Relaxed structures: Fd-3m C(100) on Pnma SrZrO3(101)

10 cells of C(100) on 1 of SrZrO3(101), with [01-2] along [010]; the film is strained by +3.1% and +3.1% in the plane and −0.7% along its normal. The learned potential PET-MAD placed the film on the substrate, for up to three pairs of terminations. DFT then relaxed up to 6 Å on each side of the interface, with the rest of the substrate held and the rest of the film rigid, and the same atoms of each slab alone.

The interface (C160H20O60Sr20Zr20), relaxed in r2SCAN+rVV10:
280
Lattice="8.203 0 0 0 8.208 0 0 0 48" pbc="T T F"
Sr 2.051 1.557 6.822
O 4.453 4.135 6.777
O 7.848 4.135 6.777
Sr 2.055 6.104 6.85
O 0.373 7.87 6.753
O 3.73 7.867 6.753
Sr 6.156 2.248 6.95
Sr 6.151 6.005 6.995
O 6.153 0.186 8.368
O 0.395 1.924 8.568
O 3.704 1.923 8.567
O 2.05 4.441 8.623
Zr 0.016 3.983 8.78
Zr 4.086 3.981 8.781
Zr 4.129 8.081 8.762
Zr 8.176 8.08 8.761
O 6.152 3.54 9.046
O 4.501 6.032 9.034
O 7.802 6.033 9.033
O 2.051 7.771 9.111
Sr 2.05 1.841 10.72
Sr 2.051 5.9 10.798
O 4.419 0.168 10.86
O 7.887 0.168 10.86
O 0.321 3.709 10.878
O 3.78 3.709 10.878
Sr 6.152 2.035 11.026
Sr 6.152 6.192 10.98
O 6.152 4.231 12.537
O 0.313 6.062 12.602
O 3.789 6.062 12.602
O 2.051 0.279 12.688
Zr 0 4.011 12.911
Zr 4.102 4.011 12.911
Zr 0 8.115 12.911
Zr 4.102 8.115 12.911
O 6.152 7.742 13.134
O 4.414 1.96 13.219
O 7.89 1.96 13.219
O 2.051 3.791 13.285
Sr 2.051 5.977 14.812
Sr 2.051 1.823 14.863
O 4.414 4.335 14.962
O 7.89 4.335 14.962
O 0.313 7.822 14.964
O 3.789 7.822 14.964
Sr 6.152 2.126 15.063
Sr 6.152 6.18 15.113
O 6.152 0.158 16.641
O 0.313 1.989 16.706
O 3.789 1.989 16.706
O 2.051 4.414 16.792
Zr 0 4.042 17.015
Zr 4.102 4.042 17.015
Zr 0 8.146 17.015
Zr 4.102 8.146 17.015
O 6.152 3.67 17.238
O 4.414 6.095 17.323
O 7.89 6.095 17.323
O 2.051 7.926 17.389
Sr 2.051 1.904 18.916
Sr 2.051 5.958 18.967
O 4.414 0.262 19.066
O 7.89 0.262 19.066
O 0.313 3.749 19.068
O 3.789 3.749 19.068
Sr 6.152 2.107 19.217
Sr 6.152 6.261 19.167
O 6.152 4.293 20.744
O 0.258 6.12 20.768
O 3.828 6.127 20.775
O 2.051 0.307 20.869
Zr 4.103 4.099 21.071
Zr 8.195 4.093 21.15
Zr 0.011 8.175 21.111
Zr 4.102 8.165 21.134
O 6.155 7.877 21.314
O 4.35 2.045 21.386
O 7.916 2.035 21.363
O 2.053 3.936 21.473
Sr 2.142 1.921 22.911
Sr 2.078 6.06 23.05
Sr 6.105 2.205 23.165
O 4.513 4.424 23.166
Sr 6.162 6.286 23.22
O 0.322 7.712 23.158
O 3.809 7.828 23.169
O 7.782 4.466 23.27
O 0.162 2.091 24.236
O 6.194 0.112 24.594
O 2.018 4.094 24.552
O 3.833 1.97 24.683
Zr 8.17 0.344 25.068
Zr 3.953 3.948 25.057
Zr 4.304 0.058 25.33
Zr 0.128 3.912 25.269
O 4.134 5.993 25.731
O 6.017 3.377 25.773
O 6.952 5.824 25.819
O 1.85 7.681 25.789
C 1.103 5.315 27.047
C 4.317 6.711 26.97
C 5.27 1.269 27.112
C 0.08 2.13 27.086
C 5.801 2.824 27.09
C 6.815 5.867 27.072
C 1.695 7.031 27.061
C 7.704 0.398 27.183
C 3.266 3.603 27.262
C 2.828 2.244 27.365
C 5.525 6.24 27.809
C 3.928 1.352 27.939
C 1.402 2.094 27.937
C 7.143 2.794 27.933
C 4.686 3.61 27.938
C 2.184 4.549 27.921
C 8.014 5.446 27.915
C 3.055 6.939 27.86
C 6.382 0.557 27.961
C 0.616 7.843 27.96
C 3.468 0.046 28.75
C 5.121 4.934 28.745
C 1.102 0.838 28.837
C 7.561 4.128 28.77
C 2.694 5.746 28.807
C 5.951 7.473 28.775
C 6.766 1.681 28.929
C 1.725 3.364 28.864
C 0.163 6.652 28.86
C 4.321 2.503 28.951
C 2.279 0.446 29.707
C 8.012 1.271 29.74
C 0.559 3.739 29.724
C 6.343 4.552 29.662
C 3.899 5.363 29.681
C 1.431 6.197 29.706
C 7.154 7.036 29.709
C 4.706 7.842 29.659
C 5.539 2.09 29.785
C 3.049 2.933 29.755
C 7.582 0.046 30.606
C 5.116 0.855 30.606
C 2.66 1.686 30.604
C 0.19 2.501 30.611
C 5.938 3.331 30.608
C 3.478 4.151 30.606
C 1.002 4.974 30.595
C 6.747 5.793 30.581
C 4.305 6.606 30.568
C 1.849 7.425 30.594
C 6.348 0.454 31.481
C 3.887 1.275 31.481
C 1.426 2.096 31.481
C 7.168 2.917 31.481
C 4.707 3.737 31.481
C 2.246 4.558 31.481
C 7.988 5.379 31.481
C 5.527 6.2 31.481
C 3.066 7.02 31.481
C 0.605 7.841 31.481
C 3.477 0.044 32.364
C 1.016 0.865 32.364
C 6.758 1.685 32.364
C 4.297 2.506 32.364
C 1.836 3.327 32.364
C 7.578 4.148 32.364
C 5.117 4.968 32.364
C 2.656 5.789 32.364
C 0.195 6.61 32.364
C 5.937 7.431 32.364
C 2.246 0.454 33.247
C 7.988 1.275 33.247
C 5.527 2.096 33.247
C 3.066 2.917 33.247
C 0.605 3.737 33.247
C 6.348 4.558 33.247
C 3.887 5.379 33.247
C 1.426 6.2 33.247
C 7.168 7.02 33.247
C 4.707 7.841 33.247
C 7.578 0.044 34.131
C 5.117 0.865 34.131
C 2.656 1.685 34.131
C 0.195 2.506 34.131
C 5.937 3.327 34.131
C 3.477 4.148 34.131
C 1.016 4.968 34.131
C 6.758 5.789 34.131
C 4.297 6.61 34.131
C 1.836 7.431 34.131
C 6.348 0.454 35.014
C 3.887 1.275 35.014
C 1.426 2.096 35.014
C 7.168 2.917 35.014
C 4.707 3.737 35.014
C 2.246 4.558 35.014
C 7.988 5.379 35.014
C 5.527 6.2 35.014
C 3.066 7.02 35.014
C 0.605 7.841 35.014
C 3.477 0.044 35.897
C 1.016 0.865 35.897
C 6.758 1.685 35.897
C 4.297 2.506 35.897
C 1.836 3.327 35.897
C 7.578 4.148 35.897
C 5.117 4.968 35.897
C 2.656 5.789 35.897
C 0.195 6.61 35.897
C 5.937 7.431 35.897
C 2.246 0.454 36.777
C 7.988 1.274 36.777
C 5.527 2.095 36.777
C 3.066 2.916 36.777
C 0.606 3.737 36.777
C 6.348 4.558 36.777
C 3.887 5.378 36.777
C 1.426 6.199 36.777
C 7.168 7.02 36.777
C 4.707 7.841 36.777
C 7.579 0.044 37.658
C 5.118 0.865 37.658
C 2.657 1.686 37.658
C 0.196 2.506 37.658
C 5.938 3.327 37.658
C 3.477 4.148 37.658
C 1.016 4.969 37.658
C 6.758 5.79 37.658
C 4.297 6.61 37.658
C 1.837 7.431 37.658
C 6.348 0.452 38.535
C 3.887 1.273 38.535
C 1.426 2.093 38.535
C 7.168 2.914 38.535
C 4.707 3.735 38.535
C 2.246 4.556 38.535
C 7.988 5.377 38.535
C 5.527 6.197 38.535
C 3.066 7.018 38.535
C 0.605 7.839 38.535
C 3.475 0.037 39.429
C 1.014 0.857 39.429
C 6.756 1.678 39.429
C 4.296 2.499 39.429
C 1.835 3.32 39.429
C 7.577 4.141 39.429
C 5.116 4.961 39.429
C 2.655 5.782 39.429
C 0.194 6.603 39.429
C 5.936 7.424 39.429
C 2.294 0.592 40.259
C 8.036 1.412 40.259
C 5.575 2.233 40.259
C 3.114 3.054 40.259
C 0.653 3.875 40.259
C 6.395 4.696 40.259
C 3.934 5.516 40.259
C 1.474 6.337 40.259
C 7.216 7.158 40.259
C 4.755 7.979 40.259
H 5.068 0.726 40.53
H 2.607 1.547 40.53
H 0.146 2.368 40.53
H 5.888 3.189 40.53
H 3.428 4.009 40.53
H 0.967 4.83 40.53
H 6.709 5.651 40.53
H 4.248 6.472 40.53
H 1.787 7.293 40.53
H 7.529 8.113 40.53
H 2.158 0.181 41.259
H 7.9 1.002 41.259
H 5.439 1.823 41.259
H 2.978 2.644 41.259
H 0.517 3.465 41.259
H 6.259 4.285 41.259
H 3.798 5.106 41.259
H 1.337 5.927 41.259
H 7.079 6.748 41.259
H 4.618 7.569 41.259

The strained slab of Fd-3m C(100) alone (C160H20), relaxed in r2SCAN+rVV10:
180
Lattice="8.203 0 0 0 8.208 0 0 0 28" pbc="T T F"
C 4.916 0.305 6.992
C 7.754 0.62 6.989
C 8.194 1.946 6.991
C 2.831 2.262 6.992
C 3.272 3.588 6.989
C 6.113 3.905 6.991
C 6.556 5.229 6.99
C 1.192 5.546 6.992
C 1.634 6.872 6.992
C 4.473 7.188 6.993
C 6.335 0.464 7.64
C 3.874 1.284 7.639
C 1.411 2.102 7.639
C 7.154 2.926 7.639
C 4.692 3.747 7.638
C 2.234 4.567 7.64
C 7.975 5.388 7.639
C 5.515 6.208 7.638
C 3.053 7.031 7.64
C 0.591 7.849 7.638
C 3.373 0.084 8.584
C 1.093 0.841 8.583
C 6.654 1.725 8.582
C 4.376 2.485 8.582
C 1.732 3.365 8.58
C 7.657 4.126 8.583
C 5.012 5.008 8.582
C 2.733 5.769 8.582
C 0.09 6.649 8.583
C 6.014 7.41 8.581
C 2.233 0.463 9.5
C 7.975 1.285 9.455
C 5.515 2.105 9.499
C 3.054 2.924 9.453
C 0.594 3.745 9.499
C 6.334 4.568 9.455
C 3.872 5.387 9.499
C 1.412 6.208 9.455
C 7.153 7.029 9.499
C 4.695 7.851 9.457
C 7.566 0.059 10.359
C 5.102 0.87 10.359
C 2.646 1.701 10.36
C 0.18 2.51 10.36
C 5.926 3.342 10.359
C 3.461 4.149 10.358
C 1.004 4.983 10.36
C 6.742 5.792 10.36
C 4.285 6.625 10.358
C 1.821 7.433 10.359
C 6.334 0.463 11.242
C 3.873 1.284 11.242
C 1.412 2.105 11.242
C 7.155 2.925 11.242
C 4.694 3.746 11.242
C 2.233 4.567 11.242
C 7.975 5.388 11.242
C 5.514 6.208 11.242
C 3.053 7.029 11.242
C 0.592 7.85 11.242
C 3.463 0.053 12.126
C 1.002 0.873 12.126
C 6.744 1.694 12.126
C 4.283 2.515 12.126
C 1.823 3.336 12.126
C 7.565 4.157 12.126
C 5.104 4.977 12.126
C 2.643 5.798 12.126
C 0.182 6.619 12.126
C 5.924 7.44 12.126
C 2.233 0.463 13.009
C 7.975 1.284 13.009
C 5.514 2.105 13.009
C 3.053 2.925 13.009
C 0.592 3.746 13.009
C 6.334 4.567 13.009
C 3.873 5.388 13.009
C 1.412 6.208 13.009
C 7.155 7.029 13.009
C 4.694 7.85 13.009
C 7.565 0.053 13.892
C 5.104 0.873 13.892
C 2.643 1.694 13.892
C 0.182 2.515 13.892
C 5.924 3.336 13.892
C 3.463 4.157 13.892
C 1.002 4.977 13.892
C 6.744 5.798 13.892
C 4.283 6.619 13.892
C 1.823 7.44 13.892
C 6.334 0.463 14.776
C 3.873 1.284 14.776
C 1.412 2.105 14.776
C 7.155 2.925 14.776
C 4.694 3.746 14.776
C 2.233 4.567 14.776
C 7.975 5.388 14.776
C 5.514 6.208 14.776
C 3.053 7.029 14.776
C 0.592 7.85 14.776
C 3.463 0.053 15.659
C 1.002 0.873 15.659
C 6.744 1.694 15.659
C 4.283 2.515 15.659
C 1.823 3.336 15.659
C 7.565 4.157 15.659
C 5.104 4.977 15.659
C 2.643 5.798 15.659
C 0.182 6.619 15.659
C 5.924 7.44 15.659
C 2.233 0.463 16.539
C 7.975 1.283 16.539
C 5.514 2.104 16.539
C 3.053 2.925 16.539
C 0.592 3.746 16.539
C 6.334 4.566 16.539
C 3.873 5.387 16.539
C 1.412 6.208 16.539
C 7.155 7.029 16.539
C 4.694 7.85 16.539
C 7.565 0.053 17.42
C 5.104 0.874 17.42
C 2.643 1.694 17.42
C 0.182 2.515 17.42
C 5.925 3.336 17.42
C 3.464 4.157 17.42
C 1.003 4.978 17.42
C 6.745 5.798 17.42
C 4.284 6.619 17.42
C 1.823 7.44 17.42
C 6.334 0.461 18.297
C 3.873 1.281 18.297
C 1.412 2.102 18.297
C 7.154 2.923 18.297
C 4.694 3.744 18.297
C 2.233 4.565 18.297
C 7.975 5.385 18.297
C 5.514 6.206 18.297
C 3.053 7.027 18.297
C 0.592 7.848 18.297
C 3.462 0.045 19.191
C 1.001 0.866 19.191
C 6.743 1.687 19.191
C 4.282 2.508 19.191
C 1.821 3.329 19.191
C 7.563 4.149 19.191
C 5.103 4.97 19.191
C 2.642 5.791 19.191
C 0.181 6.612 19.191
C 5.923 7.433 19.191
C 2.28 0.6 20.02
C 8.023 1.421 20.02
C 5.562 2.242 20.02
C 3.101 3.063 20.02
C 0.64 3.884 20.02
C 6.382 4.704 20.02
C 3.921 5.525 20.02
C 1.46 6.346 20.02
C 7.202 7.167 20.02
C 4.741 7.988 20.02
H 5.055 0.735 20.292
H 2.594 1.556 20.292
H 0.133 2.377 20.292
H 5.875 3.197 20.292
H 3.414 4.018 20.292
H 0.953 4.839 20.292
H 6.695 5.66 20.292
H 4.234 6.481 20.292
H 1.774 7.302 20.292
H 7.516 8.122 20.292
H 2.144 0.19 21.021
H 7.886 1.011 21.021
H 5.425 1.832 21.021
H 2.964 2.653 21.021
H 0.503 3.473 21.021
H 6.246 4.294 21.021
H 3.785 5.115 21.021
H 1.324 5.936 21.021
H 7.066 6.757 21.021
H 4.605 7.577 21.021

The interface (C160H20O60Sr20Zr20), relaxed in r2SCAN+rVV10:
280
Lattice="8.203 0 0 0 8.208 0 0 0 50.4" pbc="T T F"
O 6.154 3.922 7.458
O 0.106 6.015 7.608
O 4.003 6.015 7.608
O 2.052 0.025 7.659
Zr 4.168 3.995 7.852
Zr 8.138 3.996 7.853
Zr 0.025 8.034 7.884
Zr 4.075 8.034 7.883
O 2.054 3.882 8.05
O 4.171 1.909 8.116
O 8.139 1.91 8.118
O 6.154 8.02 8.108
Sr 2.05 1.871 9.611
Sr 2.05 5.934 9.585
Sr 6.152 1.986 9.74
O 4.437 4.248 9.806
O 7.872 4.251 9.807
O 0.28 7.743 9.832
O 3.824 7.745 9.831
Sr 6.151 6.165 9.88
O 6.153 0.105 11.478
O 0.333 1.929 11.569
O 3.768 1.929 11.569
O 2.051 4.365 11.611
Zr 4.108 3.972 11.872
Zr 8.196 3.973 11.872
Zr 4.102 8.098 11.88
Zr 8.201 8.098 11.88
O 6.152 3.607 12.084
O 4.414 6.033 12.169
O 7.89 6.033 12.169
O 2.051 7.864 12.235
Sr 2.051 1.842 13.762
Sr 2.051 5.896 13.813
O 4.414 0.2 13.912
O 7.89 0.2 13.912
O 0.313 3.687 13.914
O 3.789 3.687 13.914
Sr 6.152 6.199 14.013
Sr 6.152 2.045 14.063
O 6.152 4.231 15.59
O 2.051 0.279 15.742
O 0.313 6.062 15.656
O 3.789 6.062 15.656
Zr 0 4.011 15.965
Zr 4.102 4.011 15.965
Zr 0 8.115 15.965
Zr 4.102 8.115 15.965
O 6.152 7.742 16.187
O 4.414 1.96 16.273
O 7.89 1.96 16.273
O 2.051 3.791 16.339
Sr 2.051 1.823 17.917
Sr 2.051 5.977 17.866
O 4.414 4.335 18.015
O 7.89 4.335 18.015
O 0.313 7.822 18.018
O 3.789 7.822 18.018
Sr 6.152 2.126 18.116
Sr 6.152 6.18 18.167
O 6.152 0.158 19.694
O 0.313 1.989 19.76
O 3.789 1.989 19.76
O 2.051 4.414 19.846
Zr 0 4.042 20.069
Zr 4.102 4.042 20.069
Zr 0 8.146 20.069
Zr 4.102 8.146 20.069
O 6.152 3.67 20.291
O 4.414 6.095 20.377
O 7.89 6.095 20.377
O 2.051 7.926 20.443
Sr 2.05 1.91 21.946
Sr 2.036 5.963 22.014
O 7.918 0.228 22.106
O 4.419 0.255 22.102
O 0.31 3.781 22.139
O 3.76 3.796 22.123
Sr 6.159 6.254 22.179
Sr 6.169 2.095 22.273
O 2.064 0.41 23.931
O 6.144 4.378 23.857
O 3.712 6.137 23.941
O 0.37 6.103 23.992
Zr 0.023 4.045 24.237
Zr 4.069 4.077 24.208
Zr 0.015 8.169 24.205
Zr 4.114 8.182 24.179
O 6.163 7.776 24.307
O 4.467 2.04 24.406
O 7.806 2.01 24.403
O 2.039 3.773 24.645
Sr 6.162 6.057 26.013
Sr 2.08 1.707 26.075
Sr 2.104 6.118 26.058
Sr 6.121 2.308 26.165
O 4.439 4.359 26.208
O 0.397 8.002 26.193
O 3.833 8.046 26.203
O 7.751 4.191 26.255
C 6.612 0.947 28.847
C 3.327 2.589 28.847
C 0.067 4.246 28.824
C 1.414 4.69 28.821
C 1.685 7.52 28.843
C 3.023 7.958 28.845
C 7.947 1.392 28.851
C 4.66 3.043 28.852
C 4.979 5.876 28.863
C 6.315 6.325 28.851
C 0.723 0.349 29.501
C 3.178 1.169 29.505
C 5.643 1.995 29.507
C 8.106 2.825 29.49
C 2.359 3.642 29.503
C 4.823 4.459 29.504
C 7.29 5.282 29.496
C 1.542 6.101 29.508
C 3.997 6.919 29.503
C 6.463 7.74 29.505
C 1.917 0.853 30.443
C 4.438 1.494 30.443
C 6.845 2.501 30.442
C 1.163 3.142 30.436
C 3.561 4.138 30.446
C 6.09 4.776 30.444
C 0.284 5.782 30.44
C 2.799 6.423 30.444
C 5.201 7.425 30.444
C 7.724 8.062 30.447
C 7.286 1.177 31.316
C 3.998 2.815 31.316
C 0.722 4.461 31.31
C 5.645 6.102 31.315
C 2.36 7.742 31.319
C 4.821 0.356 31.361
C 1.538 1.999 31.357
C 6.466 3.637 31.361
C 3.185 5.281 31.36
C 8.103 6.92 31.362
C 6.059 0.768 32.219
C 0.305 1.585 32.221
C 2.774 2.409 32.219
C 5.226 3.226 32.219
C 7.702 4.052 32.219
C 1.947 4.869 32.218
C 4.42 5.694 32.22
C 6.867 6.509 32.22
C 1.137 7.333 32.222
C 3.585 8.152 32.221
C 0.721 0.356 33.105
C 3.182 1.177 33.105
C 5.643 1.998 33.105
C 8.104 2.818 33.105
C 2.362 3.639 33.105
C 4.823 4.46 33.105
C 7.284 5.281 33.105
C 1.542 6.102 33.105
C 4.003 6.922 33.105
C 6.463 7.743 33.105
C 1.952 0.766 33.988
C 4.413 1.587 33.988
C 6.874 2.408 33.988
C 1.131 3.229 33.988
C 3.592 4.05 33.988
C 6.053 4.87 33.988
C 0.311 5.691 33.988
C 2.772 6.512 33.988
C 5.233 7.333 33.988
C 7.694 8.154 33.988
C 4.823 0.356 34.871
C 7.284 1.177 34.871
C 1.542 1.998 34.871
C 4.003 2.818 34.871
C 6.463 3.639 34.871
C 0.721 4.46 34.871
C 3.182 5.281 34.871
C 5.643 6.102 34.871
C 8.104 6.922 34.871
C 2.362 7.743 34.871
C 6.053 0.766 35.755
C 0.311 1.587 35.755
C 2.772 2.408 35.755
C 5.233 3.229 35.755
C 7.694 4.05 35.755
C 1.952 4.87 35.755
C 4.413 5.691 35.755
C 6.874 6.512 35.755
C 1.131 7.333 35.755
C 3.592 8.154 35.755
C 0.721 0.356 36.638
C 3.182 1.177 36.638
C 5.643 1.998 36.638
C 8.104 2.818 36.638
C 2.362 3.639 36.638
C 4.823 4.46 36.638
C 7.284 5.281 36.638
C 1.542 6.102 36.638
C 4.003 6.922 36.638
C 6.463 7.743 36.638
C 1.952 0.766 37.521
C 4.413 1.587 37.521
C 6.874 2.408 37.521
C 1.131 3.229 37.521
C 3.592 4.05 37.521
C 6.053 4.87 37.521
C 0.311 5.691 37.521
C 2.772 6.512 37.521
C 5.233 7.333 37.521
C 7.694 8.154 37.521
C 4.822 0.356 38.401
C 7.283 1.177 38.401
C 1.541 1.998 38.401
C 4.002 2.818 38.401
C 6.463 3.639 38.401
C 0.721 4.46 38.401
C 3.182 5.281 38.401
C 5.643 6.102 38.401
C 8.104 6.922 38.401
C 2.361 7.743 38.401
C 6.054 0.767 39.282
C 0.311 1.588 39.282
C 2.772 2.409 39.282
C 5.233 3.229 39.282
C 7.694 4.05 39.282
C 1.952 4.871 39.282
C 4.413 5.692 39.282
C 6.874 6.513 39.282
C 1.132 7.333 39.282
C 3.593 8.154 39.282
C 0.719 0.356 40.16
C 3.18 1.177 40.16
C 5.641 1.998 40.16
C 8.102 2.818 40.16
C 2.36 3.639 40.16
C 4.82 4.46 40.16
C 7.281 5.281 40.16
C 1.539 6.102 40.16
C 4 6.922 40.16
C 6.461 7.743 40.16
C 1.945 0.765 41.053
C 4.406 1.586 41.053
C 6.866 2.407 41.053
C 1.124 3.228 41.053
C 3.585 4.048 41.053
C 6.046 4.869 41.053
C 0.304 5.69 41.053
C 2.765 6.511 41.053
C 5.226 7.332 41.053
C 7.687 8.152 41.053
C 4.96 0.404 41.883
C 7.421 1.225 41.883
C 1.679 2.045 41.883
C 4.14 2.866 41.883
C 6.601 3.687 41.883
C 0.859 4.508 41.883
C 3.32 5.329 41.883
C 5.78 6.149 41.883
C 0.038 6.97 41.883
C 2.499 7.791 41.883
H 5.915 0.717 42.154
H 0.173 1.538 42.154
H 2.634 2.359 42.154
H 5.095 3.18 42.154
H 7.556 4.001 42.154
H 1.814 4.821 42.154
H 4.274 5.642 42.154
H 6.735 6.463 42.154
H 0.993 7.284 42.154
H 3.454 8.105 42.154
H 4.55 0.267 42.883
H 7.011 1.088 42.883
H 1.269 1.909 42.883
H 3.73 2.73 42.883
H 6.191 3.551 42.883
H 0.449 4.371 42.883
H 2.91 5.192 42.883
H 5.37 6.013 42.883
H 7.831 6.834 42.883
H 2.089 7.655 42.883
